Relaxed surfaces of AsFBa2 (Pca21)

Miller indices refer to the conventional cell with roughly a = 8.4 Å, b = 7.5 Å, c = 7.5 Å. A slab's termination, or an adsorbate's site, needn't be the most stable one. Unless it was free, the lattice is the bulk crystal's, which may come from another functional.

A (100) slab (8 As, 16 Ba and 8 F atoms), relaxed in r2SCAN+rVV10:
32
Lattice="7.2076 0 0 0 7.457 0 0 0 33.1885" pbc="T T F"
Ba 0.767 3.141 8.067
F 7.11 0.93 8.453
Ba 1.905 6.858 9.159
As 6.252 5.177 9.504
As 2.492 2.196 10.503
Ba 5.765 0.776 10.777
F 2.433 6.274 11.526
Ba 4.277 4.432 12.038
Ba 0.644 4.417 12.323
F 6.034 6.3 12.795
Ba 2.222 0.724 13.436
As 6.028 2.216 13.827
As 2.516 5.239 14.923
Ba 5.755 6.743 15.327
F 2.448 1.193 15.962
Ba 0.642 3.04 16.621
Ba 4.246 3.04 16.567
F 6.052 1.193 17.226
Ba 2.152 6.743 17.862
As 6.12 5.239 18.266
As 2.424 2.216 19.362
Ba 5.825 0.724 19.752
F 2.43 6.3 20.394
Ba 4.248 4.417 20.865
Ba 0.673 4.432 21.151
F 6.037 6.274 21.662
Ba 2.161 0.776 22.412
As 6.096 2.196 22.686
As 2.648 5.177 23.684
Ba 5.508 6.858 24.029
F 3.506 0.93 24.736
Ba 4.371 3.141 25.122

A (100) slab (8 As, 16 Ba and 8 F atoms), relaxed in r2SCAN+rVV10:
32
Lattice="7.2076 0 0 0 7.457 0 0 0 32.1695" pbc="T T F"
As 2.759 4.892 8.027
Ba 5.333 6.634 8.192
F 3.511 0.669 9.062
Ba 0.712 3.088 9.413
F 6.324 1.091 9.818
Ba 4.257 2.916 9.854
Ba 2.161 6.647 10.652
As 6.118 5.209 11.133
As 2.231 2.227 12.222
Ba 6.141 0.71 12.546
F 2.343 6.265 13.251
Ba 0.531 4.418 13.926
Ba 4.14 4.453 13.868
F 5.904 6.298 14.492
Ba 2.547 0.708 15.117
As 5.901 2.218 15.525
As 2.297 5.239 16.645
Ba 6.15 6.749 17.052
F 2.301 1.159 17.678
Ba 4.135 3.039 18.244
Ba 0.536 3.004 18.301
F 5.947 1.192 18.919
Ba 2.537 6.747 19.623
As 5.835 5.23 19.948
As 2.514 2.248 21.037
Ba 5.765 0.81 21.517
Ba 0.653 4.541 22.316
F 2.72 6.366 22.351
Ba 4.315 4.369 22.756
F 7.115 6.788 23.108
Ba 1.73 0.823 23.978
As 6.362 2.565 24.142
